Relaxed structures: Y2S2Te

In Y2S2Te, every Y atom was replaced by Sc, La, Lu or Bi. Each began in the structure of Y2S2Te, and the atoms and the lattice relaxed within its symmetry.

Y2S2Te (Immm), relaxed in rev-vdW-DF2 (CP2K):
{"group": "Immm", "cell": {"a": 4.167, "b": 5.337, "c": 13.353}, "sites": [["S", "4j", 0, 0.5, 0.2011], ["Te", "2b", 0, 0.5, 0.5], ["Y", "4i", 0, 0, 0.1675]]}

Sc2S2Te (Immm), relaxed in LDA (GPAW):
{"group": "Immm", "cell": {"a": 3.812, "b": 4.999, "c": 12.23}, "sites": [["S", "4j", 0, 0.5, 0.1918], ["Sc", "4i", 0, 0, 0.1724], ["Te", "2b", 0, 0.5, 0.5]]}

Sc2S2Te (Immm), relaxed in rev-vdW-DF2 (CP2K):
{"group": "Immm", "cell": {"a": 3.887, "b": 5.073, "c": 12.503}, "sites": [["S", "4j", 0, 0.5, 0.1937], ["Sc", "4i", 0, 0, 0.1721], ["Te", "2b", 0, 0.5, 0.5]]}

La2S2Te (Immm), relaxed in HSE06 (our DFT code):
{"group": "Immm", "cell": {"a": 4.502, "b": 5.503, "c": 14.518}, "sites": [["La", "4i", 0, 0, 0.1617], ["S", "4j", 0, 0.5, 0.2162], ["Te", "2b", 0, 0.5, 0.5]]}

La2S2Te (Immm), relaxed in rev-vdW-DF2 (CP2K):
{"group": "Immm", "cell": {"a": 4.499, "b": 5.522, "c": 14.487}, "sites": [["La", "4i", 0, 0, 0.1619], ["S", "4j", 0, 0.5, 0.214], ["Te", "2b", 0, 0.5, 0.5]]}

Lu2S2Te (Immm), relaxed in HSE06 (our DFT code):
{"group": "Immm", "cell": {"a": 4.099, "b": 5.266, "c": 13.223}, "sites": [["Lu", "4i", 0, 0, 0.1671], ["S", "4j", 0, 0.5, 0.2023], ["Te", "2b", 0, 0.5, 0.5]]}

Lu2S2Te (Immm), relaxed in LDA (GPAW):
{"group": "Immm", "cell": {"a": 3.979, "b": 5.173, "c": 12.74}, "sites": [["Lu", "4i", 0, 0, 0.1693], ["S", "4j", 0, 0.5, 0.1962], ["Te", "2b", 0, 0.5, 0.5]]}

Bi2S2Te (Immm), relaxed in PBEsol (our DFT code):
{"group": "Immm", "cell": {"a": 4.202, "b": 5.506, "c": 13.76}, "sites": [["Bi", "4i", 0, 0, 0.1647], ["S", "4j", 0, 0.5, 0.2013], ["Te", "2b", 0, 0.5, 0.5]]}

Bi2S2Te (Immm), relaxed in r2SCAN (our DFT code):
{"group": "Immm", "cell": {"a": 4.246, "b": 5.531, "c": 13.916}, "sites": [["Bi", "4i", 0, 0, 0.1641], ["S", "4j", 0, 0.5, 0.2031], ["Te", "2b", 0, 0.5, 0.5]]}

Bi2S2Te (Immm), relaxed in LDA (GPAW):
{"group": "Immm", "cell": {"a": 4.165, "b": 5.468, "c": 13.556}, "sites": [["Bi", "4i", 0, 0, 0.1651], ["S", "4j", 0, 0.5, 0.199], ["Te", "2b", 0, 0.5, 0.5]]}

Bi2S2Te (Immm), relaxed in rev-vdW-DF2 (CP2K):
{"group": "Immm", "cell": {"a": 4.291, "b": 5.607, "c": 14.083}, "sites": [["Bi", "4i", 0, 0, 0.164], ["S", "4j", 0, 0.5, 0.2026], ["Te", "2b", 0, 0.5, 0.5]]}

Lu2S2Te (Immm), held on the lattice of Y2S2Te, relaxed in HSE06 (our DFT code):
{"group": "Immm", "cell": {"a": 4.194, "b": 5.342, "c": 13.476}, "sites": [["Lu", "4i", 0, 0, 0.1668], ["S", "4j", 0, 0.5, 0.2071], ["Te", "2b", 0, 0.5, 0.5]]}

Lu2S2Te (Immm), held on the lattice of Y2S2Te, relaxed in PBEsol (our DFT code):
{"group": "Immm", "cell": {"a": 4.139, "b": 5.313, "c": 13.262}, "sites": [["Lu", "4i", 0, 0, 0.168], ["S", "4j", 0, 0.5, 0.2045], ["Te", "2b", 0, 0.5, 0.5]]}

Lu2S2Te (Immm), held on the lattice of Y2S2Te, relaxed in r2SCAN (our DFT code):
{"group": "Immm", "cell": {"a": 4.198, "b": 5.354, "c": 13.483}, "sites": [["Lu", "4i", 0, 0, 0.1673], ["S", "4j", 0, 0.5, 0.2068], ["Te", "2b", 0, 0.5, 0.5]]}

Lu2S2Te (Immm), held on the lattice of Y2S2Te, relaxed in LDA (GPAW):
{"group": "Immm", "cell": {"a": 4.096, "b": 5.265, "c": 13.093}, "sites": [["Lu", "4i", 0, 0, 0.1681], ["S", "4j", 0, 0.5, 0.2035], ["Te", "2b", 0, 0.5, 0.5]]}

Lu2S2Te (Immm), held on the lattice of Y2S2Te, relaxed in rev-vdW-DF2 (CP2K):
{"group": "Immm", "cell": {"a": 4.167, "b": 5.337, "c": 13.348}, "sites": [["Lu", "4i", 0, 0, 0.1693], ["S", "4j", 0, 0.5, 0.2039], ["Te", "2b", 0, 0.5, 0.5]]}
